Relaxed structures from a DFT study of these cases, among others:
- tricarbonyl(2,3-dimethylbutadiene)ruthenium adsorbed on a full inhibitor layer of butanal (bound by butanal → C4H7O* + ½ H2; 3.8 per nm²) on bare Ru(0001)
- the reaction Ru(dmbd)(CO)3 → Ru(dmbd)(CO)2* + CO* (Ru(dmbd)(CO)3 = tricarbonyl(2,3-dimethylbutadiene)ruthenium) at a full inhibitor layer of butanal (bound by butanal → C4H7O* + ½ H2; 3.8 per nm²) on bare Ru(0001)
- the reaction Ru(dmbd)(CO)3 → C9H9O3Ru* + H* (by C-H scission; Ru(dmbd)(CO)3 = tricarbonyl(2,3-dimethylbutadiene)ruthenium) at a full inhibitor layer of butanal (bound by butanal → C4H7O* + ½ H2; 3.8 per nm²) on bare Ru(0001)
- the reaction [C4H7O]* + Ru(dmbd)(CO)3 → [C4H7O]Ru(dmbd)(CO)2* + CO (Ru(dmbd)(CO)3 = tricarbonyl(2,3-dimethylbutadiene)ruthenium) at a full inhibitor layer of butanal (bound by butanal → C4H7O* + ½ H2; 3.8 per nm²) on bare Ru(0001)
- tricarbonyl(2,3-dimethylbutadiene)ruthenium adsorbed on a full inhibitor layer of butanal (bound by butanal → C4H7O* + ½ H2; 3.8 per nm²), less one molecule per cell, on bare Ru(0001)
- the reaction Ru(dmbd)(CO)3 → Ru(dmbd)(CO)2* + CO* (Ru(dmbd)(CO)3 = tricarbonyl(2,3-dimethylbutadiene)ruthenium) at a full inhibitor layer of butanal (bound by butanal → C4H7O* + ½ H2; 3.8 per nm²), less one molecule per cell, on bare Ru(0001)
- the reaction [C4H7O]* + Ru(dmbd)(CO)3 → [C4H7O]Ru(dmbd)(CO)2* + CO (Ru(dmbd)(CO)3 = tricarbonyl(2,3-dimethylbutadiene)ruthenium) at a full inhibitor layer of butanal (bound by butanal → C4H7O* + ½ H2; 3.8 per nm²), less one molecule per cell, on bare Ru(0001)
- the reaction Ru(dmbd)(CO)3 → C9H9O3Ru* + H* (by C-H scission; Ru(dmbd)(CO)3 = tricarbonyl(2,3-dimethylbutadiene)ruthenium) at a full inhibitor layer of butanal (bound by butanal → C4H7O* + ½ H2; 3.8 per nm²), less one molecule per cell, on bare Ru(0001)

They can include metastable forms and reference structures, such as a clean host or a free molecule. Learned potentials proposed many of the starting structures, and made any amorphous part.

A slab (C33H52O9Ru101), relaxed in r2SCAN+rVV10 with the first 50 atoms held:
195
Lattice="13.485 0 0 -6.7425 11.6784 0 0 0 30" pbc="T T F"
Ru 0 1.557 6
Ru 2.697 1.557 6
Ru 5.394 1.557 6
Ru 8.091 1.557 6
Ru 10.788 1.557 6
Ru -1.349 3.893 6
Ru 1.348 3.893 6
Ru 4.045 3.893 6
Ru 6.742 3.893 6
Ru 9.439 3.893 6
Ru -2.697 6.229 6
Ru 0 6.229 6
Ru 2.697 6.229 6
Ru 5.394 6.229 6
Ru 8.091 6.229 6
Ru -4.046 8.564 6
Ru -1.349 8.564 6
Ru 1.348 8.564 6
Ru 4.045 8.564 6
Ru 6.742 8.564 6
Ru -5.394 10.9 6
Ru -2.697 10.9 6
Ru 0 10.9 6
Ru 2.697 10.9 6
Ru 5.394 10.9 6
Ru 1.348 0.779 8.126
Ru 4.045 0.779 8.126
Ru 6.742 0.779 8.126
Ru 9.439 0.779 8.126
Ru 12.136 0.779 8.126
Ru 0 3.114 8.126
Ru 2.697 3.114 8.126
Ru 5.394 3.114 8.126
Ru 8.091 3.114 8.126
Ru 10.788 3.114 8.126
Ru -1.349 5.45 8.126
Ru 1.348 5.45 8.126
Ru 4.045 5.45 8.126
Ru 6.742 5.45 8.126
Ru 9.439 5.45 8.126
Ru -2.697 7.786 8.126
Ru 0 7.786 8.126
Ru 2.697 7.786 8.126
Ru 5.394 7.786 8.126
Ru 8.091 7.786 8.126
Ru -4.046 10.121 8.126
Ru -1.349 10.121 8.126
Ru 1.348 10.121 8.126
Ru 4.045 10.121 8.126
Ru 6.742 10.121 8.126
Ru 5.397 1.549 10.249
Ru 2.687 1.558 10.232
Ru 8.085 1.56 10.242
Ru 10.801 1.553 10.221
Ru 9.439 3.878 10.245
Ru 5.396 6.214 10.244
Ru 8.071 6.237 10.238
Ru -1.35 8.558 10.238
Ru 4.041 8.563 10.244
Ru -2.691 10.882 10.233
Ru -0.015 10.908 10.247
Ru 2.69 10.891 10.229
Ru 5.388 10.898 10.241
Ru -0.006 1.562 10.267
Ru -1.345 3.882 10.269
Ru 1.347 3.889 10.261
Ru 4.042 3.884 10.251
Ru 6.732 3.89 10.301
Ru -2.7 6.237 10.263
Ru 0.003 6.219 10.255
Ru 2.684 6.233 10.263
Ru 6.746 8.549 10.253
Ru -4.056 8.555 10.278
Ru 1.342 8.554 10.256
Ru -5.409 10.895 10.263
Ru 4 0.732 12.325
Ru 9.398 0.731 12.337
Ru 1.35 0.772 12.297
Ru 6.77 0.787 12.297
Ru 12.148 0.786 12.272
Ru 2.76 3.114 12.297
Ru 5.329 3.101 12.325
Ru 8.147 3.105 12.293
Ru 10.73 3.108 12.316
Ru -1.374 5.439 12.272
Ru 1.317 5.44 12.331
Ru 4.039 5.445 12.273
Ru 9.433 5.453 12.277
Ru 0.011 7.769 12.308
Ru 2.704 7.8 12.311
Ru -4.072 10.111 12.284
Ru -1.319 10.121 12.304
Ru 1.353 10.12 12.263
Ru 6.669 10.135 12.323
Ru 4.098 10.159 12.272
Ru -0.03 3.097 12.394
Ru 6.722 5.413 12.392
Ru -2.67 7.76 12.373
Ru 5.31 7.758 12.375
Ru 8.095 7.763 12.351
O 3.867 2.799 14.148
O 9.494 2.85 14.125
H 3.156 8.517 14.129
O 5.245 9.986 14.081
C 2.821 0.586 14.202
H 1.841 1.147 14.209
C 7.971 6.069 14.24
H -0.274 8.003 14.216
C -1.304 8.546 14.185
C 8.414 0.643 14.296
H 7.422 1.157 14.345
H 8.943 5.479 14.277
C 4.068 7.854 14.273
O -1.255 9.845 14.338
H -4.118 10.044 14.269
C 3.947 1.465 14.37
C 9.55 1.516 14.359
O 0.996 5.252 14.355
O 8.067 7.38 14.364
C 5.246 8.663 14.38
C 0.822 3.953 14.498
H 1.245 10.193 14.504
C -0.429 3.298 14.583
C 6.789 5.347 14.588
C -2.397 7.708 14.569
H -1.303 3.94 14.665
H -1.176 5.966 14.697
H 1.711 3.387 14.802
H 3.502 5.803 14.798
H 10.407 1.176 14.942
H 12.415 1.238 14.872
H 7.597 3.396 14.932
H 6.013 6.02 14.926
C -3.993 10.947 14.938
H 4.77 1.142 15.012
H -3.243 8.225 15.016
H 6.069 8.339 15.02
H 5.853 3.518 15.135
C 1.73 11.021 15.066
H -2.845 5.689 15.196
C -2.026 6.409 15.236
H 2.778 10.732 15.194
C 6.803 4.029 15.321
C 3.767 6.755 15.281
C -0.535 2.037 15.408
H -3.035 10.746 15.421
H -6.114 10.985 15.377
H 0.466 1.639 15.588
H 1.715 7.356 15.6
H 4.65 6.565 15.895
C -5.164 10.866 15.906
C 2.618 7.184 16.19
H -0.032 11.364 16.278
H -5.184 9.896 16.403
C 1.024 11.119 16.415
H 11.261 2.717 16.591
C -1.22 2.311 16.746
C -1.596 6.617 16.689
H -0.732 7.283 16.747
H 2.874 8.105 16.723
H -5.087 11.642 16.672
C 7.001 4.193 16.829
H 2.39 6.407 16.923
H 8.231 0.217 17.028
H 7.95 4.69 17.047
H 6.714 7.164 16.975
H 1.081 10.172 16.956
O 4.682 10.467 17.057
H -1.326 5.667 17.156
H 8.342 7.907 17.226
H 12.177 1.399 17.339
H -0.65 3.043 17.323
H 7.007 3.216 17.319
H 6.204 4.789 17.281
H -2.406 7.066 17.27
C 7.416 7.579 17.688
C 5.323 9.891 17.814
H 5.001 6.789 17.918
C 7.526 7.016 19.004
C 5.096 7.059 18.961
Ru 6.325 8.883 19.094
H -3.875 7.456 19.197
C -5.673 10.058 19.333
H 9.196 5.76 19.422
H 4.169 6.992 19.519
O -4.76 10.741 19.454
C 8.868 6.784 19.629
C 6.301 6.742 19.678
H 8.868 6.922 20.709
C 5.452 9.506 20.675
H 6.273 5.098 21.031
C 6.242 6.191 21.071
H 5.305 6.471 21.552
O 4.915 9.85 21.628
H 7.067 6.526 21.697

A slab (C33H52O9Ru101), relaxed in r2SCAN+rVV10 with the first 50 atoms held:
195
Lattice="13.485 0 0 -6.7425 11.6784 0 0 0 30" pbc="T T F"
Ru 0 1.557 6
Ru 2.697 1.557 6
Ru 5.394 1.557 6
Ru 8.091 1.557 6
Ru 10.788 1.557 6
Ru -1.349 3.893 6
Ru 1.348 3.893 6
Ru 4.045 3.893 6
Ru 6.742 3.893 6
Ru 9.439 3.893 6
Ru -2.697 6.229 6
Ru 0 6.229 6
Ru 2.697 6.229 6
Ru 5.394 6.229 6
Ru 8.091 6.229 6
Ru -4.046 8.564 6
Ru -1.349 8.564 6
Ru 1.348 8.564 6
Ru 4.045 8.564 6
Ru 6.742 8.564 6
Ru -5.394 10.9 6
Ru -2.697 10.9 6
Ru 0 10.9 6
Ru 2.697 10.9 6
Ru 5.394 10.9 6
Ru 1.348 0.779 8.126
Ru 4.045 0.779 8.126
Ru 6.742 0.779 8.126
Ru 9.439 0.779 8.126
Ru 12.136 0.779 8.126
Ru 0 3.114 8.126
Ru 2.697 3.114 8.126
Ru 5.394 3.114 8.126
Ru 8.091 3.114 8.126
Ru 10.788 3.114 8.126
Ru -1.349 5.45 8.126
Ru 1.348 5.45 8.126
Ru 4.045 5.45 8.126
Ru 6.742 5.45 8.126
Ru 9.439 5.45 8.126
Ru -2.697 7.786 8.126
Ru 0 7.786 8.126
Ru 2.697 7.786 8.126
Ru 5.394 7.786 8.126
Ru 8.091 7.786 8.126
Ru -4.046 10.121 8.126
Ru -1.349 10.121 8.126
Ru 1.348 10.121 8.126
Ru 4.045 10.121 8.126
Ru 6.742 10.121 8.126
Ru 2.683 1.558 10.237
Ru 8.082 1.56 10.241
Ru 10.801 1.553 10.222
Ru 1.348 3.887 10.246
Ru 9.437 3.882 10.248
Ru -0.002 6.222 10.24
Ru 5.398 6.213 10.241
Ru 8.072 6.236 10.241
Ru -1.354 8.559 10.238
Ru 4.037 8.566 10.24
Ru -2.696 10.886 10.236
Ru -0.017 10.91 10.246
Ru 2.691 10.892 10.229
Ru 5.385 10.897 10.244
Ru -0.002 1.55 10.257
Ru 5.395 1.551 10.252
Ru -1.349 3.885 10.271
Ru 4.039 3.884 10.251
Ru 6.728 3.889 10.299
Ru -2.697 6.232 10.28
Ru 2.692 6.233 10.254
Ru -4.051 8.557 10.283
Ru 1.341 8.556 10.253
Ru 6.746 8.55 10.253
Ru -5.404 10.89 10.274
Ru 3.987 0.746 12.345
Ru 9.397 0.738 12.337
Ru 1.352 0.774 12.308
Ru 6.766 0.785 12.298
Ru 12.148 0.777 12.27
Ru 2.749 3.128 12.293
Ru 5.322 3.111 12.326
Ru 8.145 3.107 12.292
Ru 10.726 3.111 12.308
Ru -1.294 5.441 12.307
Ru 4.027 5.446 12.273
Ru 1.295 5.457 12.3
Ru 9.428 5.452 12.282
Ru 0.012 7.779 12.293
Ru 2.698 7.792 12.311
Ru 8.097 7.768 12.349
Ru -4.073 10.109 12.293
Ru -1.323 10.12 12.301
Ru 1.352 10.119 12.261
Ru 6.669 10.134 12.326
Ru 4.091 10.153 12.277
Ru -0.057 3.069 12.404
Ru 6.724 5.414 12.392
Ru -2.666 7.763 12.385
Ru 5.305 7.761 12.361
O 9.401 2.867 14.12
O 0.129 5.323 14.087
O 5.22 9.96 14.094
C 2.83 0.65 14.23
H 1.835 1.188 14.221
O 3.814 2.889 14.15
C 7.95 6.078 14.238
C -1.338 8.527 14.243
H 3.142 8.476 14.159
C 8.373 0.64 14.278
H 7.373 1.145 14.321
H 8.913 5.48 14.287
C 4.057 7.814 14.269
H -0.349 7.956 14.302
O -1.243 9.836 14.321
C 9.488 1.537 14.359
C 3.927 1.562 14.38
C 0.318 4.02 14.406
O 8.058 7.391 14.358
C 5.235 8.628 14.365
H -4.341 10.197 14.444
H 1.229 10.185 14.501
C -0.754 3.119 14.552
H -1.745 3.574 14.579
C 6.759 5.376 14.59
C -2.498 7.783 14.605
H 1.291 3.79 14.847
H 3.811 5.681 14.759
H 5.994 6.068 14.915
H -3.342 8.404 14.889
H 12.46 1.01 14.995
H 10.348 1.223 14.951
H 4.764 1.265 15.018
H 7.555 3.436 15.037
H 6.07 8.298 14.981
C -3.922 11.051 15.033
H -2.886 5.685 15.065
C 1.697 11.025 15.059
H 5.808 3.578 15.225
C 3.791 6.672 15.246
H 1.631 6.8 15.202
H 2.75 10.753 15.19
H -2.894 10.769 15.26
C -0.594 1.916 15.448
C 6.76 4.094 15.384
H -1.31 6.252 15.523
C -2.359 6.549 15.477
H 0.47 1.7 15.571
C 2.442 6.853 15.932
H 4.575 6.653 16.009
H -5.827 11.211 16.074
H -0.076 11.375 16.249
C -4.76 11.15 16.303
H 2.397 7.821 16.436
C 0.977 11.127 16.401
H 11.2 2.394 16.735
H 2.277 6.074 16.679
H 5.464 10.36 16.661
C -1.22 2.163 16.82
H -3.953 7.105 16.838
H 2.258 0.358 16.88
C 6.952 4.364 16.879
C -2.893 6.838 16.88
H 1.015 10.178 16.941
H -4.593 10.278 16.937
H 8.177 0.222 17.024
H 6.59 7.279 17.007
H 3.75 9.87 16.995
H 7.893 4.89 17.063
H 7.253 8.891 17.18
H -0.737 3.009 17.315
H 6.141 4.977 17.281
H -2.357 7.673 17.339
C 4.782 9.842 17.326
H 6.973 3.429 17.443
H 12.369 1.285 17.461
H -2.784 5.966 17.528
C 6.656 8.135 17.687
C 5.287 8.67 17.989
H 2.582 9.102 18.388
H 7.191 7.803 18.576
C 4.441 8.102 18.986
C 3.191 8.775 19.222
O 9.784 1.03 19.298
H 4.511 5.993 19.255
C 10.468 0.118 19.409
O -5.909 11.55 19.413
Ru 4.819 10.23 19.493
C 6.54 11.059 19.456
C 4.831 6.896 19.785
H 5.905 6.82 19.948
H 2.618 8.437 20.078
H 4.331 6.897 20.754
C 4.871 9.971 21.387
O 4.876 9.787 22.518

A slab (C24H42O6Ru100), relaxed in r2SCAN+rVV10 with the first 50 atoms held:
172
Lattice="13.485 0 0 -6.7425 11.6784 0 0 0 25" pbc="T T F"
Ru 0 1.557 6
Ru 2.697 1.557 6
Ru 5.394 1.557 6
Ru 8.091 1.557 6
Ru 10.788 1.557 6
Ru -1.349 3.893 6
Ru 1.348 3.893 6
Ru 4.045 3.893 6
Ru 6.742 3.893 6
Ru 9.439 3.893 6
Ru -2.697 6.229 6
Ru 0 6.229 6
Ru 2.697 6.229 6
Ru 5.394 6.229 6
Ru 8.091 6.229 6
Ru -4.046 8.564 6
Ru -1.349 8.564 6
Ru 1.348 8.564 6
Ru 4.045 8.564 6
Ru 6.742 8.564 6
Ru -5.394 10.9 6
Ru -2.697 10.9 6
Ru 0 10.9 6
Ru 2.697 10.9 6
Ru 5.394 10.9 6
Ru 1.348 0.779 8.126
Ru 4.045 0.779 8.126
Ru 6.742 0.779 8.126
Ru 9.439 0.779 8.126
Ru 12.136 0.779 8.126
Ru 0 3.114 8.126
Ru 2.697 3.114 8.126
Ru 5.394 3.114 8.126
Ru 8.091 3.114 8.126
Ru 10.788 3.114 8.126
Ru -1.349 5.45 8.126
Ru 1.348 5.45 8.126
Ru 4.045 5.45 8.126
Ru 6.742 5.45 8.126
Ru 9.439 5.45 8.126
Ru -2.697 7.786 8.126
Ru 0 7.786 8.126
Ru 2.697 7.786 8.126
Ru 5.394 7.786 8.126
Ru 8.091 7.786 8.126
Ru -4.046 10.121 8.126
Ru -1.349 10.121 8.126
Ru 1.348 10.121 8.126
Ru 4.045 10.121 8.126
Ru 6.742 10.121 8.126
Ru 2.697 1.578 10.244
Ru 8.088 1.557 10.24
Ru 10.807 1.551 10.228
Ru 9.44 3.879 10.242
Ru 2.691 6.24 10.249
Ru 5.4 6.227 10.246
Ru 8.082 6.233 10.232
Ru -1.343 8.556 10.239
Ru 4.039 8.563 10.243
Ru 6.75 8.563 10.247
Ru -2.691 10.887 10.229
Ru -0.007 10.911 10.246
Ru 2.705 10.881 10.23
Ru -0.004 1.554 10.268
Ru 5.4 1.554 10.251
Ru -1.347 3.877 10.259
Ru 1.342 3.879 10.255
Ru 4.045 3.876 10.27
Ru 6.73 3.897 10.284
Ru -2.695 6.234 10.272
Ru -0.002 6.226 10.254
Ru -4.041 8.553 10.272
Ru 1.352 8.554 10.256
Ru -5.4 10.901 10.251
Ru 5.386 10.908 10.252
Ru 3.994 0.726 12.323
Ru 1.335 0.758 12.298
Ru 6.775 0.784 12.299
Ru 12.147 0.751 12.302
Ru 5.343 3.092 12.336
Ru 8.133 3.116 12.276
Ru 10.72 3.111 12.322
Ru -1.358 5.403 12.299
Ru 1.359 5.456 12.273
Ru 4.062 5.488 12.27
Ru 9.443 5.453 12.28
Ru 0.013 7.752 12.305
Ru 5.388 7.832 12.293
Ru 8.093 7.782 12.331
Ru -4.065 10.118 12.272
Ru -1.324 10.123 12.292
Ru 1.363 10.114 12.259
Ru 4.068 10.15 12.278
Ru 6.732 10.157 12.276
Ru 9.414 0.72 12.369
Ru -0.041 3.075 12.441
Ru 2.738 3.21 12.397
Ru 6.732 5.416 12.383
Ru -2.66 7.756 12.374
Ru 2.682 7.805 12.403
O 1.898 4.46 14.04
O 4.095 2.717 14.123
O 9.372 2.913 14.084
C 7.947 6.131 14.243
C -1.397 8.627 14.238
C 2.86 0.632 14.27
C 8.322 0.707 14.281
H 7.334 1.247 14.27
H 1.968 1.29 14.261
H 8.922 5.542 14.288
C 3.964 7.239 14.283
O 8.043 7.439 14.336
O 5.126 7.864 14.303
H -0.4 8.085 14.293
O -1.34 9.935 14.326
C 4.082 1.379 14.357
C 9.447 1.589 14.363
C 0.905 3.593 14.361
C -0.466 3.958 14.431
H -0.629 5.05 14.382
H 3.986 6.122 14.412
H -3.807 10.137 14.459
C 6.764 5.412 14.595
C -2.53 7.828 14.578
C 2.761 7.921 14.616
H 1.135 10.291 14.635
H 4.914 0.995 14.947
H 5.997 6.113 14.909
H -3.413 8.393 14.853
H 2.983 8.955 14.871
H 10.286 1.297 14.994
H 1.237 2.772 14.997
C -4.146 11.022 15.03
H 7.598 3.494 15.095
H -2.774 5.718 15.083
H 1.324 6.385 15.126
H -5.231 10.911 15.115
C 1.585 11.154 15.155
H -1.175 2.165 15.342
H 11.131 3.465 15.328
H 5.857 3.627 15.322
C 6.805 4.159 15.432
H 2.627 10.888 15.36
C -1.296 3.247 15.477
C -2.331 6.632 15.487
H -1.259 6.435 15.587
C 1.748 7.295 15.551
H 0.926 8.003 15.693
H -0.225 11.604 16.25
H -2.42 10.873 16.34
C -3.505 10.938 16.412
C 0.822 11.375 16.457
H 3.139 6.214 16.82
H -3.995 7.13 16.777
C -0.87 3.635 16.895
C 7.036 4.512 16.904
C -2.927 6.917 16.865
C 2.369 6.983 16.914
H -3.863 10.052 16.938
H 2.976 0.14 17.005
H 7.994 0.53 17.019
H -0.932 4.715 17.043
H 8.009 4.99 17.041
H 0.161 3.336 17.094
H 0.85 10.483 17.086
H 6.273 5.203 17.27
H -2.449 7.785 17.325
H 2.836 7.871 17.349
H 7.007 3.616 17.529
H -2.804 6.063 17.536
H -1.511 3.158 17.639
H 1.612 6.62 17.613

A slab (C33H52O9Ru101), relaxed in r2SCAN+rVV10 with the first 50 atoms held:
195
Lattice="13.485 0 0 -6.7425 11.6784 0 0 0 30" pbc="T T F"
Ru 0 1.557 6
Ru 2.697 1.557 6
Ru 5.394 1.557 6
Ru 8.091 1.557 6
Ru 10.788 1.557 6
Ru -1.349 3.893 6
Ru 1.348 3.893 6
Ru 4.045 3.893 6
Ru 6.742 3.893 6
Ru 9.439 3.893 6
Ru -2.697 6.229 6
Ru 0 6.229 6
Ru 2.697 6.229 6
Ru 5.394 6.229 6
Ru 8.091 6.229 6
Ru -4.046 8.564 6
Ru -1.349 8.564 6
Ru 1.348 8.564 6
Ru 4.045 8.564 6
Ru 6.742 8.564 6
Ru -5.394 10.9 6
Ru -2.697 10.9 6
Ru 0 10.9 6
Ru 2.697 10.9 6
Ru 5.394 10.9 6
Ru 1.348 0.779 8.126
Ru 4.045 0.779 8.126
Ru 6.742 0.779 8.126
Ru 9.439 0.779 8.126
Ru 12.136 0.779 8.126
Ru 0 3.114 8.126
Ru 2.697 3.114 8.126
Ru 5.394 3.114 8.126
Ru 8.091 3.114 8.126
Ru 10.788 3.114 8.126
Ru -1.349 5.45 8.126
Ru 1.348 5.45 8.126
Ru 4.045 5.45 8.126
Ru 6.742 5.45 8.126
Ru 9.439 5.45 8.126
Ru -2.697 7.786 8.126
Ru 0 7.786 8.126
Ru 2.697 7.786 8.126
Ru 5.394 7.786 8.126
Ru 8.091 7.786 8.126
Ru -4.046 10.121 8.126
Ru -1.349 10.121 8.126
Ru 1.348 10.121 8.126
Ru 4.045 10.121 8.126
Ru 6.742 10.121 8.126
Ru 2.703 1.579 10.25
Ru 8.08 1.559 10.235
Ru 10.809 1.551 10.228
Ru 1.338 3.878 10.248
Ru 9.439 3.884 10.238
Ru 2.689 6.24 10.244
Ru 5.404 6.221 10.237
Ru 8.084 6.23 10.231
Ru -1.344 8.554 10.24
Ru 4.044 8.569 10.24
Ru 6.75 8.567 10.25
Ru -5.401 10.906 10.245
Ru -2.69 10.888 10.227
Ru -0.008 10.907 10.241
Ru 2.711 10.881 10.227
Ru -0.003 1.544 10.265
Ru 5.398 1.553 10.251
Ru -1.35 3.876 10.254
Ru 4.045 3.87 10.264
Ru 6.729 3.899 10.28
Ru -2.697 6.234 10.273
Ru -0.002 6.229 10.253
Ru -4.041 8.553 10.27
Ru 1.354 8.556 10.251
Ru 5.387 10.906 10.278
Ru 3.993 0.726 12.329
Ru 9.383 0.739 12.325
Ru 1.368 0.782 12.294
Ru 6.773 0.78 12.294
Ru 5.345 3.09 12.33
Ru 8.135 3.111 12.272
Ru 10.723 3.108 12.319
Ru -1.351 5.402 12.304
Ru 9.438 5.449 12.284
Ru 1.36 5.453 12.26
Ru 4.059 5.483 12.262
Ru 0.017 7.753 12.3
Ru 5.389 7.793 12.277
Ru 8.095 7.78 12.336
Ru -4.073 10.118 12.272
Ru -1.323 10.125 12.283
Ru 1.375 10.107 12.263
Ru 4.037 10.121 12.35
Ru 12.149 0.779 12.389
Ru -0.059 3.072 12.431
Ru 2.736 3.204 12.401
Ru 6.731 5.411 12.381
Ru -2.662 7.762 12.37
Ru 2.678 7.793 12.399
Ru 6.77 10.124 12.351
C 5.423 10.899 13.739
O 1.875 4.436 14.017
O 4.111 2.749 14.115
O 9.348 2.893 14.078
H 8.947 5.488 14.244
C 7.961 6.071 14.216
C 3.932 7.102 14.225
C 2.879 0.667 14.285
C 8.337 0.671 14.268
H 7.333 1.177 14.28
H 1.984 1.324 14.272
C 9.441 1.573 14.346
C 0.836 3.628 14.349
H -0.616 5.173 14.288
H 3.964 5.974 14.322
O 8.049 7.38 14.334
O 5.095 7.726 14.27
H -0.41 8.111 14.333
C -1.395 8.661 14.252
O -1.323 9.969 14.306
C 4.095 1.417 14.369
C -0.519 4.066 14.379
H -3.865 10.168 14.42
H 1.229 10.218 14.524
C 6.791 5.348 14.599
C 2.741 7.774 14.623
C -2.553 7.892 14.573
H -3.429 8.477 14.821
H 10.312 1.273 14.929
H 7.306 3.262 14.866
H 6.037 6.051 14.939
H 1.061 6.436 14.944
H 2.983 8.793 14.917
H 4.929 1.04 14.96
H 1.113 2.816 15.02
O 5.385 10.762 14.954
C -4.115 11.055 15.041
H -2.868 5.807 15.119
C 1.648 11.081 15.085
H -5.193 10.976 15.21
H 11.056 3.677 15.31
H 2.698 10.845 15.286
H -1.274 2.37 15.418
C 6.823 4.072 15.408
C -1.374 3.459 15.47
C -2.391 6.71 15.502
C 1.69 7.127 15.507
H 5.789 3.76 15.576
H -1.327 6.479 15.592
H 1.033 7.924 15.871
H -2.295 10.812 16.199
H -0.186 11.403 16.186
H 5.571 7.948 16.261
H 2.858 5.51 16.36
C -3.366 10.906 16.36
C 0.868 11.207 16.39
H 8.607 4.484 16.574
C 7.548 4.271 16.74
C 2.291 6.379 16.699
H -4.028 7.274 16.794
C -0.926 3.943 16.853
H -1.023 5.024 16.948
C -2.965 7.037 16.881
H -3.707 10.01 16.88
H 3.183 0.09 17
H 8.01 0.345 16.993
C 0.219 0.797 16.988
O 1.152 1.484 17.009
H 0.117 3.69 17.037
H 3.614 9.149 16.988
H 0.932 10.285 16.973
H 7.125 8.061 17.064
C 6.049 8.041 17.234
Ru 5.479 11.344 17.158
C 10.874 0.957 17.267
H 7.121 5.104 17.304
H 2.958 7.019 17.28
H -2.458 7.9 17.321
H 7.486 3.371 17.356
H 1.501 6.021 17.364
O 10.077 1.721 17.615
H -1.532 3.485 17.636
H -2.863 6.192 17.564
H 5.811 7.142 17.815
C 4.174 9.682 17.75
C 5.531 9.244 17.952
H -5.217 9.131 18.34
H 3.576 10.003 18.597
C 6.355 10.075 18.749
C 7.787 9.776 19.072
H -5.121 10.698 19.155
C 5.719 11.278 19.25
H 13.121 0.324 19.719
H 4.759 11.201 19.753
H 7.84 9.271 20.042
